Relaxed surfaces of Sr5Ga2As6 (Pbam)

Miller indices refer to the conventional cell with roughly a = 11.9 Å, b = 13.8 Å, c = 4.3 Å. A slab's termination, or an adsorbate's site, needn't be the most stable one. Unless it was free, the lattice is the bulk crystal's, which may come from another functional.

A (041) slab (48 As, 16 Ga and 40 Sr atoms), relaxed in r2SCAN:
104
Lattice="12.0384 0 0 0 21.9776 0 0 0 25.2836" pbc="T T F"
As 7.933 9.338 7.998
As 10.125 20.326 7.998
Ga 9.933 0.73 8.257
As 4.061 6.724 8.342
As 11.99 6.7 8.287
Ga 8.125 11.719 8.257
As 1.958 17.713 8.342
As 6.067 17.689 8.287
Sr 4.848 9.649 8.438
Sr 11.095 9.635 8.379
Sr 1.172 20.637 8.438
Sr 6.963 20.623 8.379
As 7.925 1.914 8.647
Sr 10.043 4.28 8.59
As 10.133 12.903 8.647
Sr 8.015 15.269 8.59
Sr 5.988 4.36 8.748
Sr 0.032 15.349 8.748
Sr 1.976 4.542 8.884
Sr 4.044 15.531 8.884
As 0.091 1.861 8.951
As 5.928 12.85 8.951
Ga 1.981 7.747 9.407
Ga 4.039 18.736 9.407
As 1.994 10.206 9.452
As 4.026 21.195 9.452
Ga 8.166 8.589 10.393
Ga 9.891 19.578 10.393
As 7.994 6.039 10.574
As 10.064 17.027 10.574
As 11.889 3.366 10.947
As 6.169 14.355 10.947
As 4.092 3.496 11.029
As 1.928 14.484 11.029
Sr 5.974 0.92 11.222
Sr 11.073 6.55 11.248
Sr 0.045 11.908 11.222
Sr 6.985 17.539 11.248
Sr 4.946 6.553 11.309
Sr 1.073 17.541 11.309
Sr 9.861 0.91 11.362
Sr 2.145 1.034 11.388
Sr 8.197 11.899 11.362
Sr 3.875 12.023 11.388
As 10.154 9.493 11.516
As 7.903 20.482 11.516
As 5.938 9.57 11.647
As 0.081 20.559 11.647
As 1.962 6.942 12.046
As 4.057 17.931 12.046
Ga 2.19 4.497 12.329
Ga 3.829 15.486 12.329
Ga 8.21 5.168 12.955
Ga 9.848 16.157 12.955
As 7.982 2.723 13.238
As 10.076 13.712 13.238
As 11.958 0.095 13.636
As 6.1 11.084 13.636
As 4.135 0.172 13.768
As 1.884 11.161 13.768
Sr 8.164 8.631 13.895
Sr 3.842 8.756 13.921
Sr 9.894 19.62 13.895
Sr 2.178 19.744 13.921
Sr 5.054 3.115 14.036
Sr 10.965 3.113 13.974
Sr 0.965 14.104 14.036
Sr 7.093 14.101 13.974
Sr 11.993 8.746 14.061
Sr 6.065 19.734 14.061
As 10.111 6.17 14.255
As 5.869 6.299 14.337
As 7.947 17.159 14.255
As 0.15 17.288 14.337
As 1.975 3.627 14.71
As 4.045 14.615 14.71
Ga 2.147 1.076 14.891
Ga 3.872 12.065 14.891
As 10.045 10.448 15.832
As 8.013 21.437 15.832
Ga 8 1.918 15.877
Ga 10.058 12.907 15.877
As 6.111 7.804 16.333
As 11.947 18.793 16.333
Sr 7.995 5.123 16.399
Sr 10.063 16.112 16.399
Sr 12.007 5.305 16.536
Sr 6.051 16.294 16.536
As 1.906 7.751 16.637
As 4.113 18.74 16.637
Sr 4.024 5.385 16.694
Sr 1.996 16.374 16.694
Sr 10.867 0.017 16.846
Sr 7.191 11.005 16.846
Sr 5.076 0.031 16.905
As 10.081 2.941 16.942
Sr 0.943 11.019 16.905
As 7.977 13.93 16.942
As 5.971 2.965 16.996
Ga 3.913 8.935 17.026
As 0.048 13.954 16.996
Ga 2.106 19.924 17.026
As 1.913 0.328 17.285
As 4.106 11.316 17.285

A (110) slab (48 As, 16 Ga and 40 Sr atoms), relaxed in r2SCAN with the first 60 atoms held:
104
Lattice="8.5532 0 0 0 18.3114 0 0 0 33.5423" pbc="T T F"
Sr 0 1.513 12.042
Sr 4.277 1.513 12.042
Sr 0 5.952 12.32
Sr 4.277 5.952 12.32
Sr 0 10.333 12.335
Sr 4.277 10.333 12.335
As 0 16.387 12.402
As 4.277 16.387 12.402
As 2.138 12.722 12.841
As 6.415 12.722 12.841
As 2.138 3.742 13.042
As 6.415 3.742 13.042
Ga 2.138 15.457 13.459
Ga 6.415 15.457 13.459
Ga 2.138 8.286 14.06
Ga 6.415 8.286 14.06
As 2.138 1.69 14.477
As 6.415 1.69 14.477
As 2.138 11.021 14.679
As 6.415 11.021 14.679
As 0 7.356 15.117
As 4.277 7.356 15.117
Sr 0 13.411 15.185
Sr 4.277 13.411 15.185
Sr 0 17.791 15.199
Sr 4.277 17.791 15.199
Sr 0 3.919 15.478
Sr 4.277 3.919 15.478
As 2.138 15.615 15.942
As 6.415 15.615 15.942
Sr 0 10.007 16.771
Sr 4.277 10.007 16.771
Ga 2.138 1.932 17.271
Ga 6.415 1.932 17.271
As 2.138 4.371 17.764
As 6.415 4.371 17.764
As 0 0.759 18.049
As 4.277 0.759 18.049
Sr 0 6.673 18.295
Sr 4.277 6.673 18.295
Sr 0 15.829 18.295
Sr 4.277 15.829 18.295
As 0 12.587 18.541
As 4.277 12.587 18.541
As 2.138 8.975 18.826
As 6.415 8.975 18.826
Ga 2.138 11.414 19.319
Ga 6.415 11.414 19.319
Sr 0 3.339 19.819
Sr 4.277 3.339 19.819
As 2.138 16.043 20.648
As 6.415 16.043 20.648
Sr 0 9.427 21.113
Sr 4.277 9.427 21.113
Sr 0 13.867 21.392
Sr 4.277 13.867 21.392
Sr 0 18.247 21.406
Sr 4.277 18.247 21.406
As 0 5.99 21.474
As 4.277 5.99 21.474
Sr 0 2.264 7.917
Ga 2.145 12.388 8.583
Ga 6.408 12.388 8.583
As 2.142 14.76 8.795
As 6.411 14.76 8.795
As 0 11.101 8.939
As 4.277 11.092 8.947
Sr 4.277 17.085 9.143
Sr 0 8.03 9.331
Sr 4.277 7.995 9.335
Sr 0 16.953 9.319
As 0 4.768 9.437
As 4.277 4.762 9.434
As 2.116 1.064 9.667
As 6.437 1.064 9.667
Ga 2.228 3.517 10.117
Ga 6.326 3.517 10.117
Sr 0 13.739 10.803
Sr 4.277 13.781 10.796
As 2.135 8.131 11.534
As 6.418 8.131 11.534
As 2.146 2.268 21.917
As 6.407 2.268 21.917
As 2.138 11.643 22.094
As 6.415 11.643 22.094
Ga 2.118 5.115 22.56
Ga 6.435 5.115 22.56
Ga 2.072 16.129 23.153
Ga 6.481 16.129 23.153
As 2.13 9.683 23.688
As 6.423 9.683 23.688
As 2.081 0.584 23.806
As 6.472 0.584 23.806
Sr 4.277 3.14 24.085
Sr 0 2.997 24.229
As 4.277 15.107 24.223
Sr 4.277 7.231 24.348
Sr 4.277 11.797 24.343
Sr 0 11.862 24.34
As 0 15.229 24.284
Sr 0 7.237 24.356
As 2.129 5.174 24.995
As 6.424 5.174 24.995
Sr 4.277 17.729 25.466

A (120) slab (48 As, 16 Ga and 40 Sr atoms), relaxed in r2SCAN:
104
Lattice="8.5532 0 0 0 27.7503 0 0 0 27.3715" pbc="T T F"
As 4.277 8.049 8.03
Sr 0 0.068 8.059
Sr 0 22.129 8.243
Sr 4.277 22.074 8.239
As 0 7.436 8.487
As 2.143 13.123 8.705
As 6.411 13.123 8.705
Sr 0 15.26 8.991
Sr 4.277 15.26 8.97
As 4.277 24.863 9.039
As 0 24.919 9.1
Ga 2.158 8.253 9.453
Ga 6.396 8.253 9.453
As 2.976 5.84 9.571
As 5.577 5.84 9.571
Sr 0 3.818 9.84
Sr 0 11.106 9.764
Sr 4.277 11.092 9.768
As 1.989 1.175 9.911
As 6.564 1.175 9.911
Sr 4.277 3.143 10.044
As 2.121 21.478 10.242
As 6.432 21.478 10.242
Ga 2.161 24.05 10.2
Ga 6.393 24.05 10.2
As 2.137 16.806 10.664
As 6.416 16.806 10.664
Sr 4.277 19.036 10.691
Sr 0 19.063 10.809
Ga 2.149 13.906 11.037
Ga 6.404 13.906 11.037
Sr 4.277 27.166 11.022
Sr 0 27.084 11.445
As 2.141 9.515 11.558
As 6.412 9.515 11.558
Sr 0 7.192 11.757
As 2.148 4.68 11.973
As 6.405 4.68 11.973
Sr 4.277 7.279 11.969
Ga 2.048 2.127 12.291
Ga 6.505 2.127 12.291
As 0 13.366 12.26
As 4.277 13.374 12.314
Sr 4.277 22.642 12.41
Sr 0 22.569 12.551
As 2.149 25.063 12.649
As 6.405 25.063 12.649
Sr 4.277 16.377 13.03
Sr 0 16.4 13.052
As 4.277 1.362 13.448
As 0 1.396 13.646
Sr 0 10.404 13.671
Sr 4.277 10.486 13.701
As 4.277 19.494 13.725
As 0 19.528 13.924
Sr 0 4.513 14.342
Sr 4.277 4.489 14.319
As 2.128 23.577 14.723
As 6.425 23.577 14.723
Sr 4.277 26.071 14.821
Sr 0 25.998 14.961
As 0 7.515 15.057
As 4.277 7.524 15.112
Ga 2.228 18.763 15.08
Ga 6.325 18.763 15.08
Sr 0 13.611 15.403
As 2.129 16.21 15.398
As 6.424 16.21 15.398
Sr 4.277 13.698 15.615
As 2.135 11.374 15.813
As 6.418 11.374 15.813
Sr 4.277 21.556 15.927
Ga 2.128 6.984 16.334
Ga 6.426 6.984 16.334
Sr 0 21.474 16.35
Sr 4.277 1.827 16.563
Sr 0 1.854 16.681
As 2.14 4.083 16.707
As 6.413 4.083 16.707
As 2.155 27.162 17.129
As 6.398 27.162 17.129
Ga 2.116 24.59 17.172
Ga 6.437 24.59 17.172
Sr 0 17.747 17.327
Sr 4.277 17.072 17.532
As 2.287 19.715 17.46
As 6.266 19.715 17.46
Sr 0 9.798 17.603
Sr 4.277 9.783 17.607
As 1.3 15.05 17.8
As 7.253 15.05 17.8
Ga 2.119 12.637 17.919
Ga 6.434 12.637 17.919
As 4.277 23.721 18.272
As 0 23.777 18.333
Sr 0 5.63 18.401
Sr 4.277 5.629 18.38
As 2.134 7.766 18.667
As 6.419 7.766 18.667
As 4.277 13.454 18.884
Sr 4.277 26.511 19.128
Sr 0 26.566 19.132
As 0 12.841 19.341
Sr 4.277 20.821 19.313

A (010) slab (24 As, 8 Ga and 20 Sr atoms), relaxed in r2SCAN:
52
Lattice="8.5532 0 0 0 12.0384 0 0 0 29.198" pbc="T T F"
Sr 0 2.054 8.085
Sr 4.277 2.219 8.141
Sr 0 6.156 8.089
As 2.163 0.147 8.93
As 6.39 0.147 8.93
As 2.05 4.154 9.025
As 6.503 4.154 9.025
As 4.277 7.996 10.373
As 0 7.905 10.5
Ga 2.103 2.009 10.603
Ga 6.451 2.009 10.603
Sr 0 11.006 10.86
Sr 4.277 11.055 10.879
Sr 4.277 5.042 10.964
Sr 0 4.86 11.306
Ga 2.184 8.211 11.747
Ga 6.369 8.211 11.747
As 4.277 2.076 11.999
As 0 1.935 12.09
As 2.128 10.202 13.182
As 6.425 10.202 13.182
As 2.153 5.919 13.389
As 6.4 5.919 13.389
Sr 4.277 8.191 14.315
Sr 0 8.17 14.39
Sr 4.277 0.034 14.562
Sr 0 12.005 14.636
Sr 4.277 3.868 14.808
Sr 0 3.847 14.883
As 2.123 6.12 15.809
As 6.43 6.12 15.809
As 2.149 1.837 16.016
As 6.405 1.837 16.016
As 4.277 10.103 17.108
As 0 9.962 17.199
Ga 2.093 3.828 17.451
Ga 6.461 3.828 17.451
Sr 4.277 7.178 17.892
Sr 0 6.996 18.234
Sr 0 0.983 18.319
Sr 4.277 1.032 18.338
Ga 2.174 10.03 18.595
Ga 6.379 10.03 18.595
As 4.277 4.133 18.698
As 0 4.043 18.825
As 2.226 7.884 20.173
As 6.327 7.884 20.173
As 2.113 11.891 20.268
As 6.44 11.891 20.268
Sr 4.277 5.883 21.109
Sr 0 9.819 21.057
Sr 4.277 9.984 21.113
